Relaxed structures from a DFT study of S on As's site at the Ga core of the perfect 60° dislocation in GaAs (F-43m)

They can include metastable forms and reference structures, such as a clean host or a free molecule. Learned potentials proposed many of the starting structures, and made any amorphous part.

The defect in the dipole's cell (As287Ga288S, charge +1), relaxed in r2SCAN:
576
Lattice="18.9511 -19.7375 -0.8986 22.6495 19.7375 0.508 0 0 16.0337" pbc="T T T"
As 24.833 -0.428 -0.233
As 23.023 -3.704 0.012
Ga 18.339 -2.881 -0.002
Ga 25.328 -2.867 0.012
Ga 23.186 -6.17 0.141
As 16.103 -3.755 0.086
As 20.645 -16.86 0.212
Ga 23.027 -16.025 0.208
As 23.191 -13.558 0.237
As 25.609 -10.275 0.231
Ga 20.933 -9.45 0.223
As 20.88 -6.989 0.164
As 27.96 -6.921 0.206
Ga 16.27 -6.196 0.224
As 30.338 -3.437 0.183
Ga 16.129 -16.031 0.27
As 16.279 -13.578 0.329
Ga 25.556 -12.767 0.253
Ga 18.586 -12.737 0.267
As 18.628 -10.282 0.268
Ga 27.954 -9.444 0.271
Ga 30.3 -6 0.272
Ga 14.069 -9.483 0.387
As 14.012 -7.06 0.391
Ga 11.647 -3.016 0.418
As 11.14 -0.642 0.385
As 11.779 -10.294 0.513
Ga 32.87 -2.757 0.495
Ga 9.478 -6.365 0.623
As 7.164 -7.043 0.727
As 9.473 -3.984 0.747
As 40.425 -0.436 0.667
As 33.504 -0.33 0.733
Ga 35.922 0.444 0.697
As 36.463 2.867 0.841
Ga 5.17 -2.855 0.878
Ga 32.141 3.984 1.003
Ga 34.442 7.037 0.962
As 5.709 -0.44 1.075
Ga 8.136 0.33 1.069
Ga 1.199 0.443 1.05
As 8.824 2.743 1.139
As 32.107 6.365 1.06
S 29.89 3.174 1.218
Ga 27.546 7.095 1.243
Ga 29.816 10.29 1.166
Ga 11.36 3.448 1.265
As 11.317 6 1.25
Ga 13.652 6.92 1.326
As 13.658 9.443 1.275
As 27.523 9.508 1.261
Ga 16.001 10.27 1.349
Ga 25.331 13.591 1.342
Ga 25.432 3.76 1.413
As 18.405 6.153 1.407
As 25.307 6.198 1.355
Ga 20.708 6.986 1.403
As 20.668 9.446 1.377
Ga 22.971 10.286 1.353
As 23.027 12.741 1.382
As 16.063 12.759 1.354
Ga 18.423 13.556 1.398
As 25.503 16.041 1.422
As 14.449 -0.544 1.544
As 16.256 2.834 1.461
As 23.21 2.861 1.503
Ga 18.556 3.688 1.49
As 18.62 16.021 1.46
Ga 20.996 16.864 1.468
As 21.368 -0.44 1.747
Ga 16.677 0.386 1.667
Ga 23.622 0.423 1.728
As 28.291 -0.308 1.755
As 19.524 -3.715 2.024
Ga 21.799 -2.881 1.985
As 26.621 -3.633 2.063
Ga 14.936 -2.928 2.072
Ga 28.971 -2.754 2.118
Ga 30.274 0.958 2.131
Ga 19.539 -16.02 2.224
Ga 22.045 -12.731 2.242
As 22.099 -10.264 2.229
Ga 24.43 -9.448 2.225
As 17.425 -7.011 2.228
As 24.399 -6.967 2.161
Ga 19.703 -6.17 2.159
Ga 26.728 -6.125 2.185
As 17.199 -16.882 2.262
As 19.713 -13.562 2.264
Ga 15.19 -12.721 2.346
As 29.119 -10.321 2.294
Ga 17.489 -9.456 2.276
As 31.477 -6.89 2.306
As 15.203 -10.289 2.376
Ga 12.875 -6.261 2.413
As 12.753 -3.85 2.401
Ga 10.645 -9.514 2.542
Ga 33.853 -6.127 2.455
As 34.012 -3.639 2.508
As 10.617 -7.118 2.599
Ga 36.45 -2.865 2.571
As 36.966 -0.433 2.693
Ga 39.353 0.423 2.681
Ga 6.075 -6.203 2.757
Ga 8.462 -3.093 2.793
Ga 32.618 0.765 2.761
As 6.159 -3.774 2.857
Ga 35.47 3.808 2.853
As 35.543 6.224 2.946
As 2.27 -0.415 3.049
As 33.16 3.115 2.98
As 9.05 -0.727 3.095
Ga 4.65 0.437 3.077
As 5.205 2.864 3.108
Ga 7.655 3.619 3.138
Ga 31.006 7.134 3.103
As 30.968 9.529 3.149
Ga 28.723 3.948 3.244
As 7.761 6.111 3.162
As 28.724 6.337 3.221
Ga 10.141 6.886 3.234
As 12.671 2.704 3.308
Ga 12.488 10.314 3.258
Ga 26.391 10.313 3.284
As 26.426 12.745 3.331
Ga 13.149 0.233 3.426
As 26.589 2.907 3.411
Ga 14.99 3.635 3.422
As 14.88 6.121 3.354
As 21.88 6.163 3.413
Ga 17.206 6.967 3.398
Ga 24.153 7.016 3.366
As 17.179 9.444 3.362
As 24.111 9.462 3.35
Ga 19.507 10.265 3.382
As 19.571 12.731 3.4
Ga 21.9 13.566 3.396
Ga 24.432 16.89 3.442
As 19.768 2.858 3.52
Ga 22.038 3.708 3.493
As 22.096 16.024 3.462
As 17.902 -0.446 3.718
Ga 20.161 0.412 3.71
Ga 27.043 0.492 3.725
As 24.824 -0.432 3.776
As 23.02 -3.707 4.019
Ga 18.34 -2.879 4.006
Ga 25.325 -2.87 4.024
Ga 23.185 -6.172 4.149
As 16.104 -3.753 4.094
As 20.644 -16.86 4.22
Ga 23.027 -16.025 4.216
As 23.191 -13.558 4.245
As 25.609 -10.275 4.239
Ga 20.932 -9.451 4.231
As 20.879 -6.99 4.171
As 27.96 -6.92 4.214
Ga 16.273 -6.192 4.232
As 30.337 -3.435 4.197
Ga 16.118 -16.031 4.275
As 16.276 -13.578 4.336
Ga 25.556 -12.767 4.26
Ga 18.583 -12.738 4.275
As 18.626 -10.283 4.276
Ga 27.955 -9.443 4.278
Ga 30.3 -6 4.279
Ga 14.075 -9.474 4.397
As 14.016 -7.054 4.4
Ga 11.647 -3.017 4.426
As 11.14 -0.642 4.394
As 11.789 -10.282 4.523
Ga 32.866 -2.742 4.5
Ga 9.477 -6.366 4.632
As 7.164 -7.045 4.736
As 40.424 -0.436 4.675
As 33.476 -0.309 4.741
Ga 35.904 0.451 4.702
As 9.473 -3.985 4.755
As 36.446 2.873 4.843
Ga 5.17 -2.855 4.887
Ga 32.142 3.987 5.033
Ga 34.453 7.053 4.976
As 5.709 -0.44 5.083
Ga 8.136 0.33 5.077
Ga 1.198 0.442 5.059
As 8.824 2.743 5.148
As 29.925 3.083 5.146
As 32.136 6.37 5.078
Ga 29.816 10.288 5.178
Ga 11.36 3.448 5.274
As 11.317 6 5.259
Ga 13.652 6.92 5.335
Ga 27.557 7.079 5.261
As 13.658 9.443 5.283
As 27.526 9.497 5.268
Ga 25.444 3.752 5.426
As 18.406 6.153 5.416
As 25.312 6.193 5.362
Ga 20.709 6.986 5.414
As 20.669 9.446 5.386
Ga 16.002 10.27 5.358
Ga 22.971 10.286 5.363
As 23.027 12.741 5.391
As 16.064 12.76 5.363
Ga 18.424 13.557 5.407
Ga 25.331 13.591 5.353
As 25.503 16.041 5.431
As 16.256 2.834 5.47
As 23.214 2.861 5.509
Ga 18.556 3.687 5.5
As 18.619 16.022 5.469
Ga 20.995 16.865 5.477
As 14.449 -0.544 5.552
Ga 16.677 0.386 5.675
Ga 23.619 0.422 5.739
As 21.366 -0.441 5.756
As 28.27 -0.367 5.776
As 19.523 -3.716 6.032
Ga 21.798 -2.882 5.994
As 26.604 -3.661 6.072
Ga 14.936 -2.928 6.081
Ga 28.947 -2.785 6.131
Ga 30.265 0.877 6.111
Ga 19.534 -16.021 6.231
Ga 22.041 -12.734 6.25
As 22.095 -10.269 6.238
Ga 24.425 -9.456 6.233
As 17.425 -7.012 6.236
As 24.39 -6.979 6.17
Ga 19.703 -6.17 6.168
Ga 26.717 -6.143 6.195
As 17.192 -16.88 6.267
As 19.71 -13.563 6.272
As 29.119 -10.32 6.302
Ga 17.489 -9.457 6.285
As 31.476 -6.888 6.315
Ga 15.187 -12.724 6.357
As 15.203 -10.291 6.385
Ga 12.875 -6.261 6.422
As 12.753 -3.849 6.409
Ga 33.852 -6.121 6.46
As 34.01 -3.631 6.511
Ga 10.644 -9.514 6.551
As 10.617 -7.118 6.608
Ga 36.448 -2.86 6.578
As 36.959 -0.428 6.695
Ga 39.348 0.424 6.686
Ga 6.075 -6.204 6.765
Ga 8.462 -3.094 6.802
Ga 32.575 0.739 6.808
As 6.159 -3.775 6.865
Ga 35.466 3.796 6.876
As 33.172 3.092 6.998
As 35.544 6.216 6.957
As 9.05 -0.727 7.103
As 2.269 -0.415 7.057
Ga 4.649 0.437 7.086
As 5.204 2.864 7.117
Ga 7.654 3.619 7.146
Ga 30.998 7.126 7.106
Ga 28.758 3.9 7.179
As 7.761 6.111 7.17
As 28.725 6.306 7.236
Ga 10.14 6.887 7.242
As 30.968 9.524 7.158
As 12.672 2.704 7.317
Ga 12.488 10.315 7.266
Ga 26.394 10.307 7.291
As 26.428 12.741 7.338
Ga 13.149 0.234 7.435
As 26.598 2.91 7.429
Ga 14.992 3.635 7.432
As 14.881 6.122 7.363
As 21.883 6.161 7.421
Ga 17.207 6.966 7.407
Ga 24.158 7.012 7.374
As 17.18 9.444 7.371
As 24.113 9.459 7.358
Ga 19.508 10.265 7.391
As 19.571 12.731 7.408
Ga 21.9 13.566 7.405
As 19.771 2.858 7.528
Ga 22.042 3.707 7.502
As 22.096 16.024 7.471
Ga 24.432 16.889 7.451
As 17.901 -0.446 7.727
Ga 20.159 0.411 7.719
Ga 27.036 0.492 7.728
As 24.819 -0.438 7.785
As 23.016 -3.711 8.029
Ga 18.339 -2.879 8.015
Ga 25.32 -2.875 8.031
As 16.104 -3.753 8.103
As 20.639 -16.859 8.228
Ga 23.023 -16.026 8.224
As 25.607 -10.277 8.248
Ga 20.931 -9.453 8.24
As 20.876 -6.992 8.18
As 27.958 -6.925 8.223
Ga 16.272 -6.192 8.241
Ga 23.182 -6.175 8.158
As 30.335 -3.441 8.205
Ga 16.123 -16.032 8.289
As 16.278 -13.579 8.346
As 23.189 -13.559 8.254
Ga 25.555 -12.769 8.269
Ga 18.583 -12.739 8.284
As 18.626 -10.284 8.285
Ga 27.954 -9.446 8.287
Ga 30.299 -6 8.288
Ga 14.075 -9.475 8.405
As 14.016 -7.055 8.408
Ga 11.647 -3.016 8.435
As 11.14 -0.642 8.402
As 11.789 -10.284 8.531
Ga 32.871 -2.743 8.511
Ga 9.477 -6.366 8.64
As 7.164 -7.046 8.745
As 40.421 -0.434 8.681
Ga 35.913 0.448 8.716
As 9.473 -3.985 8.764
As 33.5 -0.321 8.761
Ga 5.17 -2.855 8.895
As 36.459 2.87 8.86
Ga 32.136 3.977 9.034
Ga 34.449 7.051 8.982
As 5.708 -0.44 9.091
Ga 8.136 0.33 9.085
Ga 1.195 0.443 9.066
As 32.135 6.363 9.082
As 8.824 2.743 9.156
As 29.904 3.11 9.172
Ga 29.816 10.286 9.184
Ga 11.36 3.448 9.282
As 11.317 6 9.267
Ga 13.652 6.921 9.343
Ga 27.562 7.074 9.26
As 13.658 9.444 9.291
As 27.527 9.493 9.277
Ga 25.446 3.747 9.43
As 18.408 6.153 9.425
As 25.315 6.189 9.371
Ga 20.712 6.984 9.422
As 20.67 9.445 9.395
Ga 16.001 10.272 9.365
Ga 22.973 10.284 9.371
As 23.028 12.739 9.399
As 16.062 12.762 9.37
Ga 18.422 13.559 9.414
Ga 25.333 13.587 9.36
As 25.503 16.039 9.439
As 16.26 2.835 9.48
As 23.215 2.86 9.521
Ga 18.563 3.687 9.51
As 18.618 16.024 9.475
Ga 20.994 16.866 9.484
As 14.449 -0.543 9.561
Ga 16.678 0.386 9.684
Ga 23.616 0.42 9.745
As 21.363 -0.442 9.764
As 28.273 -0.365 9.777
As 19.522 -3.717 10.041
Ga 21.796 -2.883 10.002
As 26.603 -3.662 10.079
Ga 14.937 -2.928 10.089
Ga 28.945 -2.781 10.135
Ga 30.266 0.895 10.074
Ga 19.534 -16.021 10.243
As 22.094 -10.269 10.247
Ga 24.424 -9.457 10.242
As 17.424 -7.013 10.245
As 24.389 -6.98 10.178
Ga 19.702 -6.172 10.176
Ga 26.716 -6.144 10.203
As 17.193 -16.881 10.282
As 19.71 -13.564 10.282
Ga 22.041 -12.735 10.259
As 29.119 -10.322 10.31
Ga 17.488 -9.458 10.294
As 31.476 -6.891 10.323
Ga 15.186 -12.725 10.365
As 15.202 -10.292 10.393
Ga 12.875 -6.261 10.43
As 12.753 -3.849 10.418
Ga 33.852 -6.125 10.47
As 34.012 -3.638 10.522
Ga 10.644 -9.514 10.557
As 10.617 -7.118 10.617
Ga 36.45 -2.863 10.588
As 36.968 -0.431 10.708
Ga 39.352 0.423 10.697
Ga 6.075 -6.203 10.772
Ga 8.462 -3.093 10.81
Ga 32.564 0.728 10.809
As 6.159 -3.774 10.873
Ga 35.462 3.793 10.884
As 33.17 3.083 11.002
As 35.542 6.214 10.963
As 9.05 -0.727 11.112
As 2.268 -0.415 11.063
Ga 4.649 0.437 11.093
As 5.204 2.863 11.124
Ga 30.999 7.125 11.106
Ga 7.654 3.619 11.154
Ga 28.759 3.908 11.204
As 7.76 6.11 11.179
As 28.724 6.312 11.248
As 30.969 9.523 11.165
As 12.671 2.705 11.325
Ga 10.14 6.886 11.25
Ga 12.487 10.314 11.275
Ga 26.397 10.303 11.299
As 26.428 12.739 11.348
Ga 13.149 0.234 11.443
As 26.601 2.911 11.44
Ga 14.991 3.636 11.439
As 14.88 6.122 11.371
As 21.886 6.161 11.431
Ga 17.206 6.967 11.414
Ga 24.161 7.011 11.379
As 17.179 9.445 11.378
As 24.115 9.458 11.367
Ga 19.507 10.266 11.397
As 19.571 12.732 11.415
Ga 21.899 13.567 11.412
As 19.779 2.859 11.542
Ga 22.054 3.706 11.516
As 22.095 16.025 11.478
Ga 24.432 16.89 11.458
As 17.903 -0.445 11.736
Ga 20.162 0.412 11.729
Ga 27.036 0.492 11.723
As 24.82 -0.438 11.79
As 23.016 -3.711 12.037
Ga 18.34 -2.879 12.024
Ga 25.32 -2.876 12.037
As 16.104 -3.753 12.112
As 20.645 -16.86 12.237
Ga 23.027 -16.026 12.233
Ga 20.93 -9.453 12.249
As 20.876 -6.993 12.189
As 27.958 -6.925 12.231
Ga 16.273 -6.192 12.249
Ga 23.182 -6.175 12.166
As 30.336 -3.442 12.209
Ga 16.116 -16.032 12.302
As 23.191 -13.559 12.262
Ga 25.555 -12.769 12.277
Ga 18.582 -12.74 12.294
As 18.625 -10.285 12.294
As 25.608 -10.277 12.256
Ga 27.954 -9.445 12.296
Ga 30.299 -6.001 12.296
As 16.275 -13.58 12.355
Ga 14.075 -9.476 12.412
As 14.016 -7.055 12.417
Ga 11.647 -3.016 12.443
As 11.14 -0.642 12.411
As 11.789 -10.284 12.538
Ga 32.871 -2.748 12.519
Ga 9.478 -6.365 12.648
As 40.425 -0.436 12.691
Ga 35.914 0.447 12.724
As 7.163 -7.044 12.752
As 9.473 -3.984 12.772
As 33.502 -0.325 12.764
Ga 5.17 -2.855 12.903
As 36.445 2.871 12.876
Ga 32.14 3.976 13.031
Ga 34.451 7.05 12.986
As 5.708 -0.439 13.099
Ga 8.135 0.33 13.093
Ga 1.199 0.442 13.075
As 32.136 6.362 13.085
As 8.823 2.743 13.164
As 29.912 3.1 13.205
Ga 29.816 10.29 13.188
Ga 11.36 3.449 13.29
As 11.316 6 13.275
Ga 27.563 7.074 13.266
As 13.658 9.443 13.3
As 27.528 9.493 13.29
Ga 25.471 3.751 13.446
As 18.406 6.153 13.432
As 25.317 6.192 13.382
Ga 13.652 6.921 13.351
Ga 20.71 6.986 13.428
As 20.669 9.446 13.402
Ga 16.001 10.27 13.374
Ga 22.971 10.286 13.376
As 23.027 12.741 13.406
As 16.063 12.76 13.379
Ga 18.423 13.557 13.423
Ga 25.331 13.59 13.366
As 25.502 16.041 13.446
As 16.257 2.834 13.487
As 23.236 2.864 13.54
Ga 18.557 3.688 13.515
As 18.62 16.022 13.484
Ga 20.995 16.865 13.493
As 14.449 -0.543 13.569
Ga 16.677 0.386 13.692
As 21.369 -0.439 13.774
As 28.267 -0.375 13.773
Ga 23.624 0.422 13.753
Ga 21.799 -2.881 14.011
As 19.524 -3.716 14.05
As 26.602 -3.664 14.086
Ga 14.936 -2.928 14.098
Ga 28.945 -2.788 14.139
Ga 30.266 0.866 14.068
Ga 19.539 -16.021 14.249
As 24.39 -6.979 14.187
Ga 19.703 -6.17 14.185
Ga 26.716 -6.145 14.211
As 17.2 -16.882 14.287
As 19.712 -13.563 14.289
Ga 22.043 -12.734 14.267
As 22.095 -10.269 14.255
As 29.119 -10.32 14.319
Ga 17.487 -9.458 14.303
Ga 24.425 -9.456 14.25
As 17.424 -7.013 14.254
As 31.477 -6.889 14.332
Ga 15.184 -12.727 14.374
As 15.2 -10.294 14.402
Ga 12.876 -6.26 14.438
As 12.753 -3.849 14.426
Ga 33.853 -6.126 14.479
As 34.014 -3.639 14.53
Ga 10.647 -9.511 14.564
As 10.618 -7.116 14.625
Ga 36.452 -2.865 14.596
As 36.97 -0.433 14.714
Ga 39.355 0.422 14.706
Ga 6.075 -6.203 14.781
Ga 8.462 -3.093 14.818
Ga 32.56 0.706 14.81
As 6.159 -3.773 14.882
Ga 35.449 3.793 14.904
As 33.143 3.068 15.011
As 35.536 6.212 14.971
As 9.05 -0.727 15.12
As 2.27 -0.415 15.073
Ga 4.65 0.437 15.102
As 5.205 2.864 15.133
Ga 31.006 7.142 15.101
Ga 7.655 3.619 15.163
Ga 28.774 3.937 15.207
As 7.761 6.111 15.188
As 30.969 9.535 15.172
As 12.671 2.704 15.333
As 28.732 6.331 15.272
Ga 10.14 6.887 15.259
Ga 12.487 10.315 15.284
Ga 26.391 10.312 15.304
Ga 14.99 3.635 15.447
As 14.88 6.122 15.379
As 21.882 6.163 15.437
Ga 17.206 6.967 15.422
Ga 24.155 7.016 15.384
As 17.179 9.445 15.387
As 24.112 9.462 15.374
Ga 19.507 10.266 15.406
As 19.571 12.731 15.424
As 26.426 12.745 15.354
Ga 21.9 13.566 15.421
Ga 13.149 0.234 15.451
As 19.77 2.858 15.545
As 26.634 2.921 15.478
Ga 22.04 3.708 15.516
As 22.096 16.024 15.487
Ga 24.432 16.89 15.467
As 17.902 -0.447 15.744
Ga 20.16 0.411 15.736
Ga 27.05 0.501 15.725
